Relaxed surfaces of BaAl2Si2O8 (P21/c)

Miller indices refer to the conventional cell with roughly a = 8.6 Å, b = 9.6 Å, c = 9.1 Å, beta = 90.2°. A slab's termination, or an adsorbate's site, needn't be the most stable one. Unless it was free, the lattice is the bulk crystal's, which may come from another functional.

A (102) slab (24 Al, 12 Ba, 96 O and 24 Si atoms), relaxed in r2SCAN:
156
Lattice="9.6063 0 0 0 19.4516 0 0 0 26.9566" pbc="T T F"
O 0.975 6.751 7.832
O 3.828 16.476 7.832
O 8.776 9.257 8.264
O 5.633 18.983 8.264
O 2.067 2.393 8.526
O 2.736 12.118 8.526
O 9.134 1.365 8.74
O 6.258 2.076 8.726
Al 9.384 7.698 8.654
O 5.275 11.091 8.74
O 8.151 11.802 8.726
Al 5.025 17.424 8.654
Al 7.898 2.53 8.783
O 8.115 4.197 8.825
Al 6.511 12.256 8.783
O 6.295 13.923 8.825
O 3.577 6.787 8.899
O 1.226 16.513 8.899
Si 2.011 6.655 9.089
Si 2.793 16.381 9.089
Ba 3.946 3.832 9.155
O 7.963 6.836 9.213
Ba 0.857 13.558 9.155
O 6.447 16.562 9.213
Si 5.719 0.677 9.391
Si 8.69 10.403 9.391
Si 0.994 1.729 9.451
Si 3.809 11.455 9.451
Ba 5.518 8.265 9.636
Ba 8.891 17.991 9.636
O 1.726 5.27 9.898
Si 7.757 5.373 9.882
O 1.218 7.956 9.929
O 3.078 14.996 9.898
Si 6.653 15.099 9.882
O 3.585 17.682 9.929
O 1.441 0.289 10.138
O 4.283 0.985 10.058
O 3.362 10.015 10.138
O 0.521 10.71 10.058
O 6.2 5.246 10.344
O 8.21 14.972 10.344
O 6.802 0.218 10.524
O 7.607 9.944 10.524
Al 1.724 9.554 10.586
Al 3.079 19.28 10.586
O 0.571 2.709 10.726
O 4.232 12.435 10.726
Al 0.712 4.437 11.015
Al 4.092 14.163 11.015
O 8.751 5.22 11.161
O 5.658 14.946 11.161
O 3.929 4.634 11.87
O 0.874 14.36 11.87
Al 5.514 5.356 11.97
Al 8.895 15.082 11.97
O 5.57 7.084 12.237
O 8.84 16.81 12.237
Al 6.733 0.323 12.279
O 1.777 9.619 12.335
Al 7.677 10.049 12.279
O 3.026 19.345 12.335
O 1.35 4.53 12.649
O 3.453 14.256 12.649
O 6.411 1.952 12.744
O 7.998 11.677 12.744
O 6.051 9.565 12.783
O 8.358 19.291 12.783
O 8.868 8.912 12.912
O 5.541 18.637 12.912
Si 2.909 4.485 13.142
Si 1.894 14.21 13.142
Ba 0.893 1.496 13.188
O 6.505 4.592 13.17
Ba 3.91 11.221 13.188
O 7.905 14.318 13.17
Si 5.556 8.161 13.455
Si 0.753 9.16 13.502
Si 8.853 17.887 13.455
Si 4.05 18.886 13.502
O 3.102 3.004 13.786
Si 6.698 3.111 13.814
Ba 8.713 6.1 13.769
O 1.702 12.73 13.786
Si 7.712 12.837 13.814
Ba 5.696 15.826 13.769
O 4.065 8.41 14.045
O 0.738 18.136 14.045
O 3.195 5.644 14.213
O 1.248 7.756 14.174
O 1.608 15.37 14.213
O 3.555 17.482 14.174
O 8.256 3.065 14.307
O 6.153 12.791 14.307
O 6.581 7.703 14.622
O 7.829 17.428 14.622
O 4.037 0.512 14.72
Al 2.874 7.273 14.678
O 0.766 10.237 14.72
Al 1.93 16.998 14.678
Al 4.092 2.24 14.986
Al 0.711 11.965 14.986
O 5.678 2.962 15.087
O 8.732 12.688 15.087
O 0.855 2.376 15.795
O 3.948 12.102 15.795
Al 8.895 3.158 15.941
Al 5.515 12.884 15.941
O 9.035 4.887 16.231
O 5.374 14.613 16.231
O 2.804 7.378 16.433
Al 6.527 7.767 16.371
O 1.999 17.104 16.433
Al 7.883 17.493 16.371
O 3.407 2.35 16.613
O 1.396 12.076 16.613
O 8.165 7.306 16.818
O 6.244 17.032 16.818
O 5.324 6.611 16.899
O 9.086 16.337 16.899
O 6.021 9.365 17.027
O 8.388 19.091 17.027
Si 1.85 2.222 17.074
O 7.881 2.326 17.058
Si 2.954 11.948 17.074
O 6.529 12.051 17.058
Ba 0.715 9.056 17.321
Ba 4.088 18.782 17.321
Si 8.612 5.867 17.506
Si 5.798 15.592 17.506
Si 3.887 6.919 17.566
Si 0.916 16.645 17.566
O 1.644 0.76 17.744
O 3.16 10.485 17.744
Ba 5.66 3.764 17.802
Ba 8.749 13.49 17.802
Si 7.596 0.94 17.868
Si 6.814 10.666 17.868
O 6.029 0.808 18.058
O 1.492 3.399 18.131
O 8.38 10.534 18.058
O 3.312 13.125 18.131
Al 1.708 5.066 18.174
O 3.348 5.52 18.231
O 0.472 6.23 18.216
Al 3.095 14.792 18.174
O 1.455 15.246 18.231
O 4.331 15.956 18.216
Al 4.581 9.623 18.302
Al 0.222 19.349 18.302
O 7.539 5.203 18.43
O 6.87 14.929 18.43
O 3.973 8.065 18.693
O 0.83 17.79 18.693
O 8.631 0.845 19.125
O 5.779 10.571 19.125

A (011) slab (16 Al, 8 Ba, 64 O and 16 Si atoms), relaxed in r2SCAN:
104
Lattice="8.5883 0 0 -0.0268 13.217 0 0 0 29.1813" pbc="T T F"
O 0.758 8.501 7.91
O 4.141 5.301 8.085
Ba 6.625 12.206 8.325
O 6.767 8.937 8.764
Ba 2.365 6.823 8.94
Si 8.399 9.094 9.007
O 8.489 10.747 9.237
O 4.627 2.88 9.279
Si 4.681 4.506 9.336
O 8.358 2.76 9.599
O 4.165 0.008 9.697
O 0.375 0.131 9.727
O 6.251 4.882 9.768
O 4.987 10.789 9.759
Al 7.804 4.32 9.949
Al 5.581 9.165 9.954
O 6.567 0.879 10.111
Al 4.903 1.506 10.24
Si 8.109 1.35 10.348
O 2.421 11.304 10.444
Al 0.768 11.765 10.369
O 4.231 8.159 10.504
O 0.157 8.42 10.471
Si 3.924 11.832 10.476
O 3.752 5.013 10.613
O 0.433 5.345 10.607
O 6.249 8.753 11.725
O 8.289 1.524 11.953
O 4.76 1.751 11.976
Al 7.99 8.309 11.998
O 0.026 11.674 11.987
O 4.391 11.909 12.047
Si 4.704 8.161 12.069
Si 0.541 5.512 12.226
Al 3.682 5.339 12.27
O 2.296 2.56 12.598
O 2.048 5.877 12.707
O 8.139 6.711 12.738
O 4.685 6.728 12.801
O 8.54 4.158 12.921
Al 0.642 2.524 13.022
Si 3.829 2.523 13.048
O 3.874 9.207 12.962
O 0.23 9.294 13.179
Ba 6.437 0.04 13.307
O 4.366 4.059 13.254
Si 0.471 10.892 13.325
Al 3.689 10.918 13.295
O 2.019 11.149 13.767
O 3.997 1.731 14.473
Ba 6.476 5.306 14.504
O 0.403 1.774 14.608
O 8.159 11.443 14.573
Ba 2.085 7.911 14.678
O 4.564 11.486 14.708
O 6.542 2.068 15.415
Al 4.872 2.299 15.886
Si 8.09 2.325 15.856
O 4.195 9.158 15.927
Ba 2.125 13.177 15.875
O 8.332 3.923 16.002
Si 4.733 10.694 16.133
O 4.687 4.01 16.219
Al 7.92 10.693 16.159
O 0.022 9.059 16.26
O 0.422 6.506 16.443
O 3.877 6.489 16.38
O 6.513 7.34 16.474
O 6.265 10.657 16.583
Al 4.879 7.878 16.911
Si 8.021 7.705 16.956
O 4.17 1.308 17.134
Si 3.857 5.056 17.112
O 8.536 1.543 17.194
Al 0.572 4.908 17.183
O 3.801 11.466 17.205
O 0.273 11.693 17.229
O 2.312 4.464 17.457
O 8.129 7.872 18.575
O 4.809 8.204 18.569
Si 4.637 1.385 18.706
O 6.141 1.913 18.737
O 8.404 4.797 18.71
O 4.33 5.058 18.678
Al 7.793 1.452 18.812
Si 0.452 11.867 18.833
Al 3.658 11.711 18.941
O 1.995 12.338 19.071
Al 2.98 4.052 19.227
Al 0.757 8.897 19.233
O 3.575 2.428 19.422
O 2.311 8.335 19.413
O 8.186 13.086 19.454
O 4.397 13.209 19.485
O 0.204 10.457 19.582
Si 3.88 8.711 19.846
O 0.073 2.47 19.944
O 3.934 10.337 19.902
Si 0.162 4.123 20.174
Ba 6.196 6.394 20.241
O 1.795 4.28 20.418
Ba 1.936 1.011 20.856
O 4.42 7.916 21.096
O 7.803 4.716 21.272
